Relaxed structures: Fm-3m SrF2(111) on Fdd2 Ag2O3(110)

4 cells of SrF2(111) on 2 of Ag2O3(110), with [1-21] along [001]; the film is strained by +2.4% and +1.8% in the plane and −1.7% along its normal. The learned potential PET-MAD placed the film on the substrate, for up to three pairs of terminations. DFT then relaxed up to 6 Å on each side of the interface, with the rest of the substrate held and the rest of the film rigid, and the same atoms of each slab alone.

The interface (48 Ag, 48 F, 72 O and 24 Sr atoms), relaxed in r2SCAN+rVV10:
192
Lattice="7.2418 0 0 0 8.3094 0 0 0 57.6" pbc="T T F"
O 3.3 2.692 6.986
O 6.921 2.692 6.986
Ag 1.516 2.508 7.698
Ag 5.137 2.508 7.698
O 1.356 4.848 8.292
O 4.977 4.848 8.292
O 2.186 0.571 8.472
O 5.807 0.571 8.472
Ag 1.597 6.896 8.538
Ag 5.217 6.896 8.538
O 0.461 2.494 9.62
O 4.081 2.494 9.62
Ag 3.594 4.428 9.675
Ag 7.215 4.428 9.675
O 3.266 6.417 9.803
O 6.887 6.417 9.803
Ag 2.681 1.221 10.323
Ag 6.302 1.221 10.323
O 1.444 8.162 11.033
O 5.065 8.162 11.033
O 2.31 4.089 11.135
O 5.931 4.089 11.135
Ag 2.726 6.855 11.737
Ag 6.347 6.855 11.737
O 3.204 1.684 12.269
O 6.824 1.684 12.269
Ag 0.004 3.645 12.516
Ag 3.625 3.645 12.516
O 0.492 5.615 12.566
O 4.112 5.615 12.566
O 2.302 7.492 13.626
O 5.923 7.492 13.626
Ag 1.815 1.153 13.676
Ag 5.436 1.153 13.676
O 1.397 3.11 13.906
O 5.018 3.11 13.906
Ag 0.909 6.242 14.435
Ag 4.53 6.242 14.435
O 0.562 0.748 15.129
O 4.183 0.748 15.129
O 3.278 4.902 15.129
O 6.899 4.902 15.129
Ag 0.909 3.563 15.823
Ag 4.53 3.563 15.823
O 1.397 6.694 16.352
O 5.018 6.694 16.352
Ag 1.815 0.343 16.582
Ag 5.436 0.343 16.582
O 2.302 2.312 16.632
O 5.923 2.312 16.632
O 0.492 4.189 17.692
O 4.112 4.189 17.692
Ag 0.004 6.159 17.742
Ag 3.625 6.159 17.742
O 3.207 8.117 17.972
O 6.828 8.117 17.972
Ag 2.72 2.939 18.501
Ag 6.341 2.939 18.501
O 1.468 1.599 19.195
O 5.089 1.599 19.195
O 2.373 5.754 19.195
O 5.994 5.754 19.195
Ag 2.72 0.26 19.89
Ag 6.341 0.26 19.89
O 3.207 3.391 20.419
O 6.828 3.391 20.419
Ag 0.004 5.349 20.649
Ag 3.625 5.349 20.649
O 0.492 7.319 20.699
O 4.112 7.319 20.699
O 2.302 0.887 21.759
O 5.923 0.887 21.759
Ag 1.815 2.856 21.808
Ag 5.436 2.856 21.808
O 1.397 4.814 22.039
O 5.018 4.814 22.039
Ag 0.909 7.945 22.567
Ag 4.53 7.945 22.567
O 0.562 2.451 23.262
O 4.183 2.451 23.262
O 3.278 6.606 23.262
O 6.899 6.606 23.262
Ag 0.909 5.266 23.956
Ag 4.53 5.266 23.956
O 1.397 0.088 24.485
O 5.018 0.088 24.485
Ag 1.815 2.046 24.715
Ag 5.436 2.046 24.715
O 2.302 4.016 24.765
O 5.923 4.016 24.765
O 0.491 5.893 25.84
O 4.098 5.897 25.839
Ag 0.026 7.859 25.914
Ag 3.628 7.864 25.888
O 3.223 1.506 26.08
O 6.828 1.498 26.101
Ag 2.678 4.668 26.636
Ag 6.313 4.674 26.641
O 1.417 3.294 27.246
O 5.035 3.313 27.24
O 6.045 7.516 27.41
O 2.363 7.554 27.358
Ag 2.652 1.938 27.95
Ag 6.249 1.954 27.966
O 3.086 5.181 28.567
O 6.753 5.16 28.596
Ag 3.576 7.1 28.852
Ag 7.232 7.078 28.931
O 4.042 0.736 28.973
O 0.349 0.755 29.04
O 2.225 2.671 29.743
O 5.811 2.74 29.749
Ag 1.793 4.648 30.024
Ag 5.343 4.697 29.963
O 4.803 6.56 30.315
O 1.216 6.495 30.437
Ag 4.215 1.967 30.601
Ag 0.575 2.052 30.589
O 4.171 3.84 31.375
O 0.819 3.786 31.574
F 3.001 0.907 31.94
F 6.508 1.431 32.077
F 6.159 6.152 32.999
Sr 1.238 5.984 33.383
Sr 5.123 8.242 33.388
Sr 1.534 2.115 33.616
Sr 4.867 4.269 33.666
F 3.57 6.557 34.079
F 4.04 1.954 34.237
F 2.543 4.162 34.202
F 0.384 8.284 34.162
F 7.146 3.812 34.289
F 1.277 6.17 35.872
F 5.053 8.225 35.862
F 1.415 1.979 36
F 4.974 4.177 36.064
Sr 3.812 2.046 36.726
Sr 0.18 4.094 36.727
Sr 3.708 6.206 36.67
Sr 0.159 8.234 36.707
F 6.189 2.026 37.502
F 2.568 4.104 37.502
F 6.189 6.181 37.502
F 2.568 8.259 37.502
F 3.779 2.029 39.185
F 0.158 4.106 39.185
F 3.779 6.183 39.185
F 0.158 8.261 39.185
Sr 6.191 2.028 39.981
Sr 2.571 4.106 39.981
Sr 6.191 6.183 39.981
Sr 2.571 8.26 39.981
F 1.361 2.026 40.777
F 4.981 4.104 40.777
F 1.361 6.181 40.777
F 4.981 8.259 40.777
F 6.193 2.029 42.461
F 2.572 4.106 42.461
F 6.193 6.183 42.461
F 2.572 8.261 42.461
Sr 1.364 2.028 43.257
Sr 4.985 4.106 43.257
Sr 1.364 6.183 43.257
Sr 4.985 8.26 43.257
F 3.775 2.026 44.053
F 0.154 4.104 44.053
F 3.775 6.181 44.053
F 0.154 8.259 44.053
F 1.365 2.029 45.737
F 4.986 4.106 45.737
F 1.365 6.183 45.737
F 4.986 8.261 45.737
Sr 3.773 2.028 46.535
Sr 0.152 4.106 46.535
Sr 3.773 6.183 46.535
Sr 0.152 8.26 46.535
F 6.188 2.027 47.339
F 2.567 4.104 47.339
F 6.188 6.182 47.339
F 2.567 8.259 47.339
F 3.783 2.026 48.994
F 0.162 4.103 48.994
F 3.783 6.18 48.994
F 0.162 8.258 48.994
Sr 6.192 2.023 49.792
Sr 2.571 4.101 49.792
Sr 6.192 6.178 49.792
Sr 2.571 8.256 49.792
F 1.366 2.024 50.561
F 4.987 4.102 50.561
F 1.366 6.179 50.561
F 4.987 8.256 50.561

The strained slab of Fm-3m SrF2(111) alone (48 F and 24 Sr atoms), relaxed in r2SCAN+rVV10:
72
Lattice="7.2418 0 0 0 8.3094 0 0 0 32" pbc="T T F"
F 2.876 0.248 7.058
F 6.497 2.325 7.063
F 2.878 4.405 7.064
F 6.499 6.482 7.06
Sr 5.288 0.247 7.829
Sr 1.669 2.323 7.829
Sr 5.292 4.402 7.829
Sr 1.669 6.48 7.827
F 0.458 0.248 8.628
F 4.081 2.323 8.628
F 0.461 4.402 8.63
F 4.084 6.482 8.627
F 5.296 0.247 10.28
F 1.675 2.327 10.28
F 5.293 4.401 10.279
F 1.674 6.481 10.28
Sr 0.462 0.246 11.085
Sr 4.086 2.324 11.086
Sr 0.467 4.401 11.084
Sr 4.083 6.481 11.084
F 2.876 0.247 11.882
F 6.497 2.325 11.882
F 2.876 4.402 11.882
F 6.497 6.479 11.882
F 0.467 0.249 13.566
F 4.087 2.327 13.566
F 0.467 4.404 13.566
F 4.087 6.481 13.566
Sr 2.879 0.249 14.362
Sr 6.5 2.326 14.362
Sr 2.879 4.404 14.362
Sr 6.5 6.481 14.362
F 5.29 0.247 15.158
F 1.669 2.325 15.158
F 5.29 4.402 15.158
F 1.669 6.479 15.158
F 2.881 0.249 16.842
F 6.501 2.327 16.842
F 2.881 4.404 16.842
F 6.501 6.481 16.842
Sr 5.293 0.249 17.638
Sr 1.672 2.326 17.638
Sr 5.293 4.404 17.638
Sr 1.672 6.481 17.638
F 0.462 0.247 18.434
F 4.083 2.325 18.434
F 0.462 4.402 18.434
F 4.083 6.479 18.434
F 5.294 0.249 20.118
F 1.674 2.327 20.118
F 5.294 4.404 20.118
F 1.674 6.481 20.118
Sr 0.46 0.249 20.916
Sr 4.081 2.326 20.916
Sr 0.46 4.404 20.916
Sr 4.081 6.481 20.916
F 2.876 0.248 21.72
F 6.497 2.325 21.72
F 2.876 4.402 21.72
F 6.497 6.48 21.72
F 0.47 0.246 23.375
F 4.091 2.324 23.375
F 0.47 4.401 23.375
F 4.091 6.479 23.375
Sr 2.88 0.244 24.173
Sr 6.501 2.322 24.173
Sr 2.88 4.399 24.173
Sr 6.501 6.476 24.173
F 5.296 0.245 24.942
F 1.675 2.322 24.942
F 5.296 4.4 24.942
F 1.675 6.477 24.942
